Relaxed structures from a DFT study of interstitial H in amorphous In-Zn oxide (In:Zn = 1:1)

They can include metastable forms and reference structures, such as a clean host or a free molecule. Learned potentials proposed many of the starting structures, and made any amorphous part.

A periodic cell (HIn36O90Zn36, charge +1), relaxed in HSE06:
163
Lattice="12.6765 0 0 0 12.6765 0 0 0 12.6765" pbc="T T T"
O 12.613 1.518 0.119
O 11.911 4.964 0.111
O 11.535 9.16 0.125
Zn 12.528 10.902 0.085
Zn 1.781 1.816 0.537
O 8.621 5.02 0.61
Zn 7.057 10.296 0.78
O 0.921 7.45 0.899
In 1.105 5.308 0.978
O 5.653 6.646 0.993
In 4.407 4.966 1.098
Zn 10.397 5.035 1.379
Zn 7.638 6.478 1.383
O 3.492 9.824 1.395
O 9.692 0.385 1.634
Zn 11.637 0.983 1.691
O 4.956 1.197 1.75
Zn 11.915 8.066 1.74
O 8.91 9.709 1.703
Zn 2.432 8.228 1.763
O 12.284 11.705 1.831
In 4.046 11.894 1.78
O 2.387 0.496 1.894
O 7.551 2.401 1.939
O 1.753 3.32 1.887
O 10.964 3.179 1.975
O 6.191 11.325 2.119
O 10.442 6.82 2.199
Zn 6.775 0.604 2.265
In 10.338 11.138 2.444
Zn 9.415 2.194 2.615
O 3.388 6.505 2.561
Zn 3.404 2.313 2.667
Zn 5.212 7.463 2.651
O 4.808 3.895 2.854
O 0.391 5.631 2.91
Zn 1.041 12.493 2.998
O 7.504 7.029 3.24
O 11.232 9.282 3.193
In 0.109 3.455 3.317
In 9.238 8.329 3.307
Zn 6.807 3.44 3.396
O 12.451 1.369 3.575
O 1.718 8.607 3.579
Zn 11.339 6.179 3.853
O 5.049 8.803 3.929
Zn 3.255 9.728 3.925
O 4.029 11.56 4.027
In 6.351 10.554 4.078
In 1.941 6.415 4.16
Zn 0.158 9.683 4.207
O 6.773 0.119 4.254
O 8.58 2.673 4.356
O 10.29 11.98 4.354
O 3.4 1.887 4.549
Zn 4.599 4.92 4.476
O 11.349 4.397 4.56
O 8.258 9.762 4.611
O 0.89 11.479 4.63
O 6.482 4.637 4.889
In 4.918 0.673 4.978
O 1.408 4.181 4.954
O 9.872 7.052 4.962
In 7.906 6.185 5.161
In 11.894 0.325 5.329
O 3.733 6.261 5.526
In 8.086 1.08 5.627
O 0.469 6.895 5.572
In 10.015 3.521 5.776
In 9.571 10.853 5.916
In 4.745 8.228 6.006
O 2.974 9.484 5.975
In 2.183 2.692 6.082
O 12.303 9.332 6.071
O 5.948 10.082 6.099
In 2.454 11.583 6.083
Zn 0.085 5.09 6.175
O 1.115 0.901 6.286
O 10.168 1.524 6.251
Zn 11.046 7.873 6.283
O 6.306 1.97 6.441
O 6.739 7.387 6.392
Zn 1.366 8.462 6.531
O 8.626 4.802 6.646
Zn 7.66 9.06 6.745
Zn 6.798 3.908 6.798
O 4.352 12.552 6.849
O 8.1 12.095 6.908
O 3.894 3.441 6.963
O 11.05 11.938 7.046
O 9.56 9.163 7.159
O 11.389 4.248 7.262
Zn 12.166 10.487 7.55
In 3.811 5.427 7.666
In 6.108 11.353 7.668
O 1.626 5.549 7.805
O 1.285 11.361 7.813
In 4.787 1.823 7.964
O 4.461 7.478 7.998
H 1.501 4.615 8.091
O 5.906 5.01 8.14
Zn 9.936 5.489 8.119
O 11.372 7.017 8.052
In 9.854 0.612 8.219
O 1.296 2.971 8.157
In 1.005 0.731 8.382
O 1.651 8.539 8.52
In 6.545 7.099 8.554
O 6.731 9.435 8.65
O 8.482 2.119 8.676
Zn 0.53 6.96 8.762
O 8.596 6.766 8.94
O 3.048 1.257 9.011
In 12.076 3.371 9.004
In 10.123 8.291 9.143
O 11.722 1.278 9.157
Zn 3.525 8.584 9.256
O 11.781 9.907 9.371
O 6.122 12.18 9.517
In 1.221 10.323 9.722
O 5.525 2.323 9.824
O 3.573 4.82 9.812
Zn 7.214 1.141 9.859
O 10.571 4.579 9.855
O 3.393 10.514 9.93
O 9.068 12.397 9.936
Zn 9.252 3.144 10.081
In 2.419 3.111 10.165
Zn 10.452 11.035 10.245
In 5.71 4.391 10.259
O 1.176 12.45 10.32
O 9.13 9.566 10.4
In 7.22 10.554 10.443
O 6.274 6.455 10.542
In 3.285 12.583 10.544
O 0.724 6.701 10.687
O 0.466 3.363 10.781
O 7.787 4.227 10.756
Zn 2.7 6.27 10.999
Zn 12.294 0.699 11.064
Zn 11.663 5.785 11.055
In 8.449 6.184 11.072
O 10.32 7.197 11.09
O 3.72 7.92 11.133
O 3.099 1.867 11.74
O 1.347 9.969 11.803
O 11.146 11.971 11.779
O 7.177 1.294 11.919
O 9.77 2.36 11.867
Zn 5.761 7.677 11.935
Zn 0.412 8.235 11.853
O 5.895 9.627 11.947
In 3.726 9.892 11.98
In 9.218 0.289 12.15
O 8.207 11.156 12.218
In 5.119 1.605 12.348
O 4.276 12.075 12.271
Zn 11.573 3.098 12.384
O 5.566 3.723 12.434
In 9.539 8.941 12.386
O 2.789 5.11 12.535
O 7.925 7.667 12.521
In 7.775 3.234 12.656

A periodic cell (HIn36O90Zn36, charge +1), relaxed in r2SCAN:
163
Lattice="12.6765 0 0 0 12.6765 0 0 0 12.6765" pbc="T T T"
O 12.611 1.502 0.049
O 11.88 4.936 0.095
Zn 12.514 10.92 0.103
O 11.578 9.151 0.176
Zn 1.758 1.78 0.501
O 8.675 5.035 0.586
Zn 7.054 10.27 0.805
In 1.075 5.278 0.936
O 0.967 7.418 0.878
O 5.704 6.661 1.016
In 4.505 4.983 1.293
Zn 7.687 6.473 1.383
O 3.453 9.869 1.435
Zn 10.428 5.009 1.456
O 9.631 0.373 1.628
Zn 11.609 1.002 1.647
Zn 2.491 8.187 1.746
O 8.898 9.691 1.708
O 4.927 1.208 1.817
O 10.952 3.051 1.8
Zn 11.973 8.057 1.8
O 12.231 11.743 1.819
In 4.014 11.92 1.792
O 2.33 0.488 1.881
O 7.523 2.419 1.94
O 1.744 3.312 1.86
O 6.152 11.335 2.109
Zn 6.786 0.606 2.247
O 10.478 6.826 2.217
O 3.395 6.495 2.48
In 10.305 11.146 2.477
Zn 9.404 2.207 2.606
Zn 3.346 2.319 2.669
Zn 5.317 7.417 2.726
O 0.406 5.566 2.841
O 4.785 3.834 3.016
Zn 1.002 12.453 3
O 7.464 7.024 3.234
In 0.058 3.449 3.291
In 9.261 8.302 3.324
O 11.248 9.302 3.254
Zn 6.802 3.417 3.457
O 12.44 1.359 3.567
O 1.725 8.536 3.562
Zn 11.397 6.189 3.925
O 5.048 8.82 3.908
Zn 3.239 9.682 3.905
In 1.917 6.373 4.139
In 6.379 10.537 4.067
O 3.915 11.552 4.072
O 6.766 0.087 4.243
O 11.024 4.316 4.166
O 8.564 2.639 4.341
Zn 0.187 9.548 4.322
O 10.175 12.056 4.371
O 3.34 1.854 4.543
O 8.277 9.755 4.597
O 0.806 11.418 4.615
Zn 4.552 4.606 4.832
In 4.901 0.662 4.939
O 1.309 4.206 4.966
O 6.509 4.611 4.962
O 9.815 7.066 5.009
In 7.909 6.17 5.172
O 0.084 6.783 5.238
In 11.865 0.319 5.325
O 3.728 6.281 5.455
In 8.12 1.047 5.593
In 10.054 3.536 5.726
In 9.559 10.831 5.927
In 2.099 2.68 6.042
In 4.761 8.215 5.987
O 2.975 9.419 5.986
In 2.445 11.546 6.012
O 5.974 10.074 6.092
O 1.103 0.851 6.247
O 12.532 9.17 6.224
O 10.191 1.54 6.29
Zn 11.143 7.793 6.265
O 6.323 2.006 6.382
Zn 0.283 5.231 6.394
O 6.745 7.391 6.409
O 3.892 3.595 6.71
O 8.67 4.789 6.691
Zn 1.55 8.287 6.785
Zn 7.672 9.056 6.796
O 4.373 12.581 6.849
Zn 6.889 3.913 6.87
O 8.098 12.105 6.942
O 11.063 11.886 7.046
O 11.456 4.289 7.153
O 9.587 9.14 7.163
O 1.653 6.201 7.473
In 3.661 5.52 7.648
Zn 12.222 10.456 7.551
In 6.098 11.393 7.648
In 4.804 1.987 7.844
O 1.345 11.348 7.805
O 4.482 7.514 8.023
O 1.3 2.937 8.076
O 5.847 4.985 8.139
Zn 9.943 5.515 8.092
O 11.388 7.001 8.096
In 9.827 0.587 8.228
In 1.029 0.704 8.354
In 6.533 7.051 8.548
O 8.41 2.096 8.657
O 6.75 9.534 8.658
O 1.677 8.611 8.772
O 3.12 1.317 8.938
In 12.07 3.373 8.919
O 8.587 6.783 8.949
Zn 0.522 7.013 8.87
O 11.722 1.256 9.143
In 10.136 8.31 9.147
Zn 3.571 8.555 9.335
O 11.787 9.946 9.391
O 5.93 12.241 9.547
O 5.469 2.378 9.784
O 10.54 4.567 9.786
O 3.486 4.868 9.761
In 1.247 10.424 9.785
Zn 7.138 1.194 9.883
O 3.479 10.45 9.944
O 8.955 12.346 9.921
In 2.357 3.082 10.018
Zn 9.212 3.153 10.02
Zn 10.427 11.044 10.228
In 3.752 12.49 10.201
In 5.663 4.429 10.281
O 1.352 12.532 10.307
O 9.137 9.559 10.445
In 7.229 10.584 10.46
O 6.242 6.481 10.562
O 0.436 3.463 10.714
O 7.758 4.232 10.734
O 0.733 6.654 10.764
Zn 2.689 6.286 10.936
Zn 12.367 0.643 11.02
Zn 11.648 5.724 11.028
In 8.453 6.184 11.079
O 10.351 7.183 11.096
O 3.705 7.891 11.248
O 11.144 11.978 11.746
O 9.725 2.353 11.797
O 7.104 1.322 11.911
O 3.091 2.397 11.888
Zn 0.42 8.243 11.862
O 1.354 9.994 11.857
Zn 5.748 7.705 11.969
O 5.848 9.665 11.976
In 3.667 9.928 12.026
In 9.191 0.298 12.148
O 8.158 11.187 12.247
O 4.197 12.264 12.216
Zn 11.518 3.065 12.348
H 2.943 4.019 12.276
In 5.036 1.673 12.403
In 9.582 8.902 12.416
O 5.575 3.796 12.502
O 2.883 4.998 12.528
O 7.915 7.682 12.521
In 7.776 3.249 12.654

A periodic cell (HIn36O90Zn36, charge +1), relaxed in HSE06:
163
Lattice="12.6765 0 0 0 12.6765 0 0 0 12.6765" pbc="T T T"
O 12.612 1.504 0.041
O 11.882 4.924 0.102
Zn 12.509 10.9 0.092
O 11.597 9.117 0.159
Zn 1.759 1.779 0.503
O 8.653 4.988 0.655
Zn 7.069 10.29 0.796
O 0.99 7.396 0.881
In 1.066 5.261 0.95
O 5.696 6.665 1.025
In 4.503 4.995 1.292
Zn 7.672 6.455 1.388
O 3.451 9.875 1.404
Zn 10.423 5.001 1.466
O 9.656 0.358 1.619
Zn 11.622 0.984 1.646
O 8.937 9.686 1.648
O 4.916 1.192 1.809
O 10.957 3.042 1.823
Zn 11.991 8.043 1.795
Zn 2.501 8.186 1.756
O 12.244 11.724 1.813
In 4.008 11.911 1.782
O 2.338 0.484 1.883
O 7.516 2.394 1.945
O 1.732 3.307 1.868
O 6.143 11.314 2.131
O 10.486 6.824 2.218
Zn 6.762 0.592 2.261
O 3.41 6.497 2.5
In 10.324 11.134 2.468
Zn 9.396 2.181 2.604
Zn 3.345 2.315 2.677
Zn 5.321 7.411 2.749
O 0.418 5.557 2.85
O 4.791 3.847 3.001
Zn 1.002 12.45 3.001
O 7.48 7.046 3.237
O 11.26 9.291 3.235
In 0.056 3.443 3.301
In 9.277 8.311 3.304
Zn 6.807 3.422 3.454
O 12.446 1.357 3.578
O 1.738 8.536 3.57
Zn 11.393 6.181 3.936
O 5.059 8.826 3.928
Zn 3.249 9.68 3.931
In 1.916 6.381 4.137
In 6.404 10.528 4.075
O 3.875 11.562 4.067
O 11.036 4.306 4.186
O 6.742 0.092 4.264
O 8.557 2.638 4.347
Zn 0.185 9.549 4.324
O 10.228 12.021 4.358
O 8.315 9.8 4.521
O 3.368 1.88 4.558
O 0.815 11.415 4.622
Zn 4.554 4.617 4.824
In 4.869 0.625 4.933
O 6.518 4.648 4.944
O 1.307 4.187 4.968
O 9.814 7.089 5.001
In 7.917 6.201 5.172
O 0.093 6.782 5.234
In 11.866 0.31 5.323
O 3.724 6.29 5.458
In 8.082 1.078 5.613
In 10.055 3.531 5.731
In 9.533 10.849 5.908
In 2.096 2.671 6.039
In 4.777 8.227 5.997
O 2.995 9.429 6.003
In 2.424 11.538 6.022
O 6.004 10.082 6.098
O 1.105 0.847 6.248
O 12.536 9.173 6.228
O 10.169 1.538 6.28
Zn 11.146 7.802 6.267
O 6.313 2.028 6.399
Zn 0.29 5.226 6.385
O 6.761 7.409 6.423
O 3.872 3.605 6.719
O 8.678 4.802 6.672
Zn 6.886 3.932 6.843
Zn 1.556 8.302 6.789
O 4.364 12.58 6.843
Zn 7.662 9.071 6.908
O 8.084 12.119 6.917
O 11.043 11.89 7.031
O 11.462 4.281 7.153
O 9.58 9.178 7.172
O 1.65 6.204 7.479
In 3.643 5.523 7.644
Zn 12.197 10.462 7.551
In 6.1 11.423 7.64
In 4.784 2.003 7.832
O 1.329 11.351 7.805
O 4.493 7.51 8.017
O 1.309 2.915 8.07
O 5.834 4.973 8.132
Zn 9.955 5.515 8.092
O 11.366 7.021 8.102
In 9.833 0.59 8.222
In 1.037 0.705 8.353
In 6.519 6.979 8.527
O 8.43 2.086 8.678
O 6.751 9.604 8.674
O 1.68 8.621 8.773
O 3.127 1.312 8.948
In 12.084 3.362 8.907
O 8.571 6.802 8.939
Zn 0.513 7.031 8.865
O 11.73 1.26 9.125
In 10.119 8.324 9.155
Zn 3.574 8.558 9.331
O 11.783 9.936 9.391
O 5.919 12.266 9.529
O 5.462 2.409 9.745
O 10.551 4.545 9.77
O 3.485 4.862 9.757
In 1.248 10.429 9.777
Zn 7.117 1.218 9.878
O 3.479 10.458 9.946
O 8.986 12.33 9.9
In 2.364 3.079 10.014
Zn 9.211 3.153 10.045
Zn 10.429 11.03 10.249
In 3.763 12.486 10.195
In 5.656 4.421 10.287
O 1.347 12.527 10.29
O 6.231 6.47 10.544
O 9.138 9.547 10.503
In 7.235 10.61 10.464
O 0.454 3.472 10.684
O 7.755 4.245 10.753
O 0.729 6.647 10.752
Zn 2.684 6.274 10.941
Zn 12.371 0.644 11.011
Zn 11.658 5.694 11.023
In 8.432 6.185 11.048
O 10.334 7.143 11.078
O 3.702 7.889 11.239
O 9.708 2.347 11.818
O 1.361 9.991 11.835
O 11.146 11.983 11.75
O 7.071 1.37 11.894
O 3.094 2.404 11.885
Zn 0.462 8.233 11.865
Zn 5.75 7.697 11.964
O 5.857 9.655 11.969
In 3.683 9.925 12.01
In 9.204 0.307 12.14
O 8.058 11.304 12.228
O 4.193 12.273 12.202
H 2.938 4.023 12.289
In 5.024 1.677 12.415
Zn 11.493 3.052 12.397
In 9.619 8.805 12.421
O 5.559 3.805 12.503
O 2.872 4.993 12.547
O 7.927 7.635 12.512
In 7.751 3.248 12.667

A periodic cell (HIn36O90Zn36, charge +1), relaxed in r2SCAN:
163
Lattice="12.6765 0 0 0 12.6765 0 0 0 12.6765" pbc="T T T"
Zn 12.438 10.979 0.035
O 0.07 1.354 0.075
In 7.798 3.208 0.056
O 11.522 9.223 0.15
Zn 1.929 1.727 0.498
H 12.433 0.617 0.647
Zn 7.036 10.256 0.783
In 1.12 5.282 0.856
O 0.897 7.448 0.859
O 5.661 6.564 0.992
In 4.342 4.924 1.143
Zn 10.491 5.401 1.1
O 8.709 4.735 1.263
Zn 7.606 6.335 1.421
O 3.49 9.819 1.448
O 9.236 0.133 1.657
Zn 2.457 8.189 1.691
O 8.845 9.581 1.664
O 12.027 11.968 1.716
O 11.031 2.873 1.771
O 1.776 3.242 1.815
Zn 12.014 8.2 1.808
In 4.074 11.898 1.846
O 2.317 0.377 1.871
O 4.96 1.193 1.963
O 7.532 2.421 2
O 6.215 11.323 2.109
O 10.519 6.956 2.157
Zn 7.238 0.481 2.27
Zn 10.896 1.026 2.311
O 3.319 6.492 2.434
In 10.214 11.035 2.444
Zn 3.364 2.319 2.685
Zn 9.361 3.321 2.714
O 0.354 5.495 2.741
Zn 5.23 7.353 2.691
Zn 0.875 12.495 2.93
O 4.706 3.899 2.958
In 0.051 3.418 3.206
O 7.421 7.016 3.235
In 9.204 8.268 3.31
O 11.246 9.341 3.269
Zn 6.643 3.407 3.411
O 1.678 8.547 3.523
O 12.367 1.373 3.662
Zn 11.332 6.123 3.826
O 5.036 8.784 3.875
Zn 3.232 9.66 3.853
O 10.828 4.245 3.988
In 1.847 6.384 4.074
In 6.352 10.523 4.053
O 3.985 11.518 4.067
O 6.833 0.064 4.244
Zn 0.196 9.582 4.342
O 10.226 12.085 4.301
O 8.473 2.807 4.419
O 3.328 1.834 4.548
O 8.298 9.808 4.503
O 0.809 11.454 4.581
In 4.951 0.69 4.847
Zn 4.485 4.678 4.776
O 1.237 4.193 4.912
O 6.424 4.64 4.936
O 9.793 7.026 4.957
O 12.661 6.729 5.129
In 7.868 6.151 5.152
In 11.887 0.298 5.396
O 3.655 6.323 5.418
In 8.122 1.102 5.556
In 10.046 3.553 5.743
In 4.749 8.224 5.949
O 2.986 9.46 5.943
In 9.522 10.871 5.861
In 2.095 2.723 6.024
In 2.478 11.592 5.968
O 5.998 10.079 6.085
O 1.13 0.882 6.245
Zn 11.154 7.777 6.184
O 12.572 9.132 6.224
O 10.173 1.539 6.262
O 6.314 2.024 6.345
Zn 0.296 5.268 6.374
O 6.733 7.416 6.371
O 3.889 3.64 6.659
O 8.649 4.808 6.69
Zn 6.838 3.932 6.814
Zn 1.621 8.342 6.809
Zn 7.666 9.075 6.811
O 4.384 12.608 6.773
O 8.096 12.142 6.925
O 11.034 11.844 7.019
O 11.476 4.29 7.1
O 9.589 9.152 7.083
O 1.642 6.266 7.421
Zn 12.248 10.458 7.523
In 3.639 5.529 7.642
In 6.061 11.424 7.637
In 4.776 1.988 7.79
O 1.354 11.364 7.769
Zn 9.962 5.522 8.042
O 11.399 7 8.045
O 4.441 7.543 7.991
O 1.352 3.023 8.091
O 5.851 5.017 8.121
In 9.793 0.568 8.199
In 1.116 0.737 8.34
In 6.489 7.077 8.489
O 6.718 9.517 8.635
O 8.465 2.119 8.714
O 8.587 6.831 8.837
Zn 0.534 7.058 8.847
O 1.706 8.645 8.786
O 3.139 1.347 8.927
In 12.105 3.337 8.871
O 11.725 1.235 8.992
In 10.171 8.35 9.056
Zn 3.609 8.635 9.337
O 11.792 9.944 9.365
O 5.941 12.239 9.552
O 5.558 2.424 9.663
O 10.594 4.548 9.725
O 3.501 4.869 9.736
Zn 7.128 1.186 9.849
In 1.271 10.459 9.781
O 8.934 12.299 9.891
O 3.483 10.54 9.989
Zn 9.251 3.155 10.087
In 2.418 3.111 10.159
Zn 10.426 11.031 10.215
In 5.699 4.408 10.27
O 1.348 12.547 10.293
O 9.132 9.507 10.396
In 7.224 10.582 10.417
In 3.641 12.631 10.403
O 6.247 6.479 10.506
O 0.404 3.042 10.733
O 0.721 6.662 10.732
Zn 12.377 0.799 10.879
O 7.852 4.291 10.9
Zn 11.663 5.723 10.935
In 8.435 6.281 10.883
Zn 2.722 6.302 10.977
O 10.368 7.166 11.058
O 3.732 7.926 11.219
O 11.163 12.095 11.642
O 3.212 1.87 11.704
O 9.739 2.312 11.843
Zn 0.398 8.278 11.834
O 7.149 1.293 11.905
O 1.312 10.03 11.861
Zn 5.717 7.629 11.974
O 5.92 9.57 11.959
In 3.741 9.947 12.04
In 9.167 0.245 12.121
O 8.21 11.081 12.207
O 4.355 12.111 12.323
O 2.799 5.011 12.42
In 9.532 8.874 12.387
Zn 11.506 2.921 12.498
O 5.579 3.716 12.472
In 5.149 1.579 12.576
O 8.004 7.455 12.558
O 11.902 4.847 12.66

A periodic cell (HIn36O90Zn36, charge +1), relaxed in HSE06:
163
Lattice="12.6765 0 0 0 12.6765 0 0 0 12.6765" pbc="T T T"
O 11.906 4.832 0
Zn 12.42 10.97 0.023
O 0.06 1.355 0.067
In 7.78 3.209 0.063
O 11.523 9.202 0.133
Zn 1.922 1.722 0.5
H 12.426 0.614 0.626
Zn 7.053 10.271 0.774
In 1.115 5.274 0.876
O 0.906 7.437 0.867
O 5.664 6.571 1.003
In 4.354 4.939 1.149
Zn 10.487 5.387 1.116
O 8.703 4.725 1.266
Zn 7.609 6.335 1.428
O 3.494 9.826 1.42
O 8.876 9.57 1.619
O 9.238 0.119 1.656
Zn 2.461 8.195 1.7
O 12.024 11.961 1.712
O 11.027 2.855 1.808
O 1.765 3.23 1.822
Zn 12.011 8.193 1.794
In 4.08 11.898 1.831
O 2.324 0.366 1.865
O 4.949 1.192 1.924
O 7.53 2.425 2.004
O 6.216 11.316 2.118
O 10.527 6.945 2.167
Zn 7.245 0.48 2.273
Zn 10.912 0.998 2.327
In 10.212 11.026 2.44
O 3.332 6.504 2.457
Zn 3.373 2.317 2.685
Zn 9.349 3.31 2.724
Zn 5.226 7.357 2.707
O 0.372 5.483 2.758
O 4.709 3.913 2.95
Zn 0.877 12.493 2.927
In 0.052 3.412 3.223
O 7.448 7.03 3.241
O 11.254 9.339 3.249
In 9.221 8.276 3.296
Zn 6.636 3.415 3.416
O 1.696 8.553 3.535
O 12.384 1.372 3.68
Zn 11.334 6.115 3.844
O 5.054 8.792 3.896
Zn 3.248 9.666 3.875
O 10.834 4.238 4.005
In 1.852 6.4 4.072
In 6.37 10.525 4.054
O 3.982 11.524 4.053
O 6.818 0.084 4.253
Zn 0.196 9.587 4.337
O 10.271 12.067 4.287
O 8.458 2.818 4.434
O 8.337 9.865 4.421
O 3.366 1.858 4.556
O 0.83 11.45 4.582
Zn 4.486 4.686 4.781
In 4.931 0.655 4.855
O 1.237 4.167 4.92
O 6.427 4.676 4.932
O 9.793 7.051 4.955
O 0.003 6.725 5.132
In 7.876 6.178 5.159
In 11.895 0.289 5.392
O 3.649 6.332 5.424
In 8.089 1.129 5.574
In 10.043 3.552 5.749
In 9.504 10.891 5.84
In 2.101 2.705 6.018
In 4.765 8.231 5.959
O 3.008 9.469 5.961
In 2.463 11.581 5.986
O 6.031 10.089 6.084
O 1.147 0.866 6.242
O 10.151 1.54 6.25
Zn 11.165 7.781 6.186
O 12.577 9.137 6.221
O 6.301 2.037 6.364
Zn 0.311 5.253 6.369
O 6.744 7.428 6.388
O 3.872 3.642 6.679
O 8.657 4.823 6.678
Zn 6.835 3.951 6.799
Zn 1.625 8.352 6.81
O 4.377 12.596 6.771
Zn 7.661 9.083 6.894
O 8.089 12.153 6.901
O 11.024 11.852 6.996
O 11.477 4.286 7.099
O 9.58 9.191 7.088
O 1.642 6.258 7.437
Zn 12.223 10.459 7.521
In 3.627 5.527 7.648
In 6.066 11.436 7.631
In 4.766 1.994 7.79
O 1.336 11.363 7.773
Zn 9.971 5.522 8.048
O 4.446 7.538 7.988
O 1.348 2.992 8.071
O 5.835 5.011 8.123
O 11.379 7.019 8.052
In 9.795 0.571 8.187
In 1.113 0.733 8.331
In 6.476 7.036 8.484
O 8.483 2.113 8.728
O 6.707 9.542 8.65
O 8.572 6.842 8.839
Zn 0.526 7.069 8.846
O 1.703 8.653 8.784
O 3.142 1.331 8.925
In 12.111 3.323 8.854
O 11.729 1.233 8.968
In 10.152 8.36 9.059
Zn 3.603 8.634 9.336
O 11.78 9.939 9.361
O 5.956 12.24 9.532
O 5.554 2.437 9.644
O 10.61 4.528 9.716
O 3.491 4.849 9.742
Zn 7.122 1.191 9.842
In 1.263 10.457 9.776
O 8.957 12.295 9.866
O 3.471 10.547 9.995
In 2.418 3.089 10.13
Zn 9.253 3.156 10.107
Zn 10.42 11.026 10.228
In 5.693 4.399 10.275
O 1.341 12.544 10.276
O 9.13 9.497 10.426
In 7.221 10.596 10.415
In 3.601 12.628 10.414
O 6.239 6.462 10.498
O 0.421 3.031 10.698
O 0.714 6.654 10.726
Zn 12.376 0.807 10.865
O 7.848 4.292 10.912
Zn 11.663 5.702 10.945
In 8.42 6.272 10.87
Zn 2.714 6.289 10.989
O 10.35 7.135 11.047
O 3.73 7.926 11.213
O 11.157 12.109 11.642
O 3.209 1.871 11.694
Zn 0.421 8.271 11.839
O 1.298 10.031 11.84
O 7.136 1.321 11.899
O 9.726 2.308 11.863
Zn 5.718 7.623 11.969
O 5.928 9.563 11.954
In 3.766 9.946 12.027
In 9.165 0.254 12.118
O 8.159 11.146 12.181
O 4.346 12.111 12.306
In 9.552 8.813 12.379
Zn 11.482 2.909 12.544
O 5.568 3.723 12.468
O 2.801 5.044 12.466
O 8.011 7.427 12.548
In 5.141 1.585 12.557

A periodic cell (HIn36O90Zn36, charge -1), relaxed in r2SCAN:
163
Lattice="12.6765 0 0 0 12.6765 0 0 0 12.6765" pbc="T T T"
O 12.629 1.493 0.058
O 11.884 4.953 0.094
Zn 12.52 10.924 0.099
O 11.554 9.18 0.195
Zn 1.802 1.746 0.486
O 8.694 5.043 0.535
Zn 7.091 10.278 0.815
In 1.116 5.271 0.878
O 0.926 7.445 0.905
O 5.704 6.588 1.018
In 4.385 4.951 1.212
Zn 10.441 4.997 1.443
Zn 7.689 6.463 1.37
O 3.472 9.828 1.451
O 9.631 0.367 1.618
Zn 11.611 1.003 1.641
Zn 2.477 8.173 1.749
O 8.908 9.685 1.695
O 10.944 3.039 1.775
O 1.764 3.253 1.836
Zn 11.942 8.055 1.798
O 12.242 11.74 1.823
In 4.049 11.888 1.81
O 2.355 0.442 1.876
O 4.95 1.198 1.851
O 7.537 2.426 1.912
O 6.194 11.331 2.117
O 10.467 6.806 2.231
Zn 6.817 0.604 2.281
O 3.402 6.516 2.507
In 10.319 11.126 2.464
Zn 9.411 2.201 2.623
Zn 3.352 2.321 2.694
Zn 5.319 7.341 2.743
O 0.436 5.531 2.801
O 4.736 3.844 2.984
Zn 1.015 12.457 3.002
O 7.477 7.005 3.229
In 0.082 3.44 3.259
In 9.242 8.288 3.341
O 11.244 9.28 3.266
Zn 6.794 3.444 3.397
O 12.444 1.355 3.559
O 1.73 8.537 3.579
Zn 11.407 6.173 3.909
O 5.072 8.782 3.91
Zn 3.266 9.653 3.894
O 11.037 4.297 4.142
In 1.929 6.356 4.126
In 6.355 10.542 4.084
O 3.996 11.51 4.053
O 6.768 0.089 4.247
O 8.573 2.635 4.34
Zn 0.193 9.547 4.322
O 10.238 12.008 4.355
O 3.267 1.804 4.557
O 8.272 9.775 4.579
O 0.849 11.416 4.621
In 4.887 0.676 4.946
Zn 4.608 4.575 4.869
O 6.535 4.593 4.886
O 1.309 4.215 4.956
O 9.798 7.036 5.025
In 7.892 6.104 5.202
O 0.08 6.791 5.202
In 11.869 0.309 5.325
O 3.746 6.266 5.463
In 8.033 1.109 5.647
In 10.086 3.55 5.729
In 9.505 10.885 5.937
In 4.775 8.183 5.986
O 2.997 9.406 5.988
In 2.469 11.524 6.032
In 2.065 2.698 6.072
O 5.978 10.052 6.114
O 10.166 1.537 6.24
Zn 11.137 7.814 6.242
O 12.537 9.186 6.229
O 1.055 0.881 6.263
O 6.172 1.973 6.296
Zn 0.302 5.26 6.393
O 6.76 7.372 6.424
O 3.866 3.614 6.701
O 8.706 4.77 6.742
Zn 1.558 8.299 6.781
Zn 7.66 9.052 6.819
O 4.322 12.523 6.826
O 8.035 12.119 6.935
O 11.493 4.335 7.148
O 9.573 9.166 7.148
O 11.019 11.914 7.053
Zn 7.166 3.691 7.365
O 1.661 6.249 7.448
Zn 12.206 10.5 7.537
In 3.654 5.517 7.655
In 6.038 11.386 7.672
O 1.341 11.348 7.802
In 4.769 2.011 7.851
O 4.493 7.494 8.034
O 1.292 2.995 8.126
Zn 10.021 5.548 8.108
O 11.411 7.065 8.082
In 9.867 0.766 8.218
O 5.886 4.94 8.177
In 1.089 0.709 8.37
O 8.002 2.171 8.437
H 10.211 2.684 8.638
In 6.541 7.018 8.56
O 6.698 9.501 8.673
O 1.714 8.627 8.765
O 3.101 1.319 8.909
In 12.018 3.33 8.95
O 8.605 6.809 8.946
Zn 0.542 7.035 8.874
In 10.14 8.361 9.133
O 11.865 1.113 9.182
Zn 3.615 8.608 9.328
O 11.784 9.989 9.383
O 5.932 12.208 9.582
O 5.393 2.385 9.809
O 3.485 4.888 9.752
In 1.266 10.412 9.784
Zn 7.061 1.176 9.859
Zn 9.212 3.167 9.909
O 10.566 4.724 9.86
O 9.021 12.547 9.891
O 3.495 10.512 9.966
In 2.367 3.135 10.13
Zn 10.412 11.137 10.156
In 5.637 4.423 10.319
O 9.116 9.652 10.381
O 1.388 12.482 10.356
In 3.592 12.61 10.395
In 7.141 10.554 10.479
O 6.274 6.453 10.58
O 0.406 3.424 10.744
O 7.778 4.208 10.677
O 0.749 6.706 10.762
Zn 12.396 0.612 11.041
Zn 2.724 6.311 11.021
Zn 11.668 5.812 11.055
In 8.518 6.164 11.061
O 10.363 7.291 11.09
O 3.76 7.927 11.218
O 3.115 1.897 11.701
O 9.738 2.378 11.732
O 11.132 11.961 11.752
O 7.128 1.321 11.886
Zn 0.411 8.267 11.886
O 1.359 9.995 11.867
Zn 5.77 7.661 11.996
O 5.889 9.617 12.016
In 3.71 9.93 12.035
In 9.207 0.323 12.126
O 8.156 11.21 12.21
Zn 11.558 3.076 12.29
O 4.32 12.121 12.3
In 5.09 1.637 12.449
In 9.566 8.965 12.362
O 5.576 3.748 12.483
O 2.846 5.072 12.497
O 7.945 7.667 12.504
In 7.811 3.247 12.613
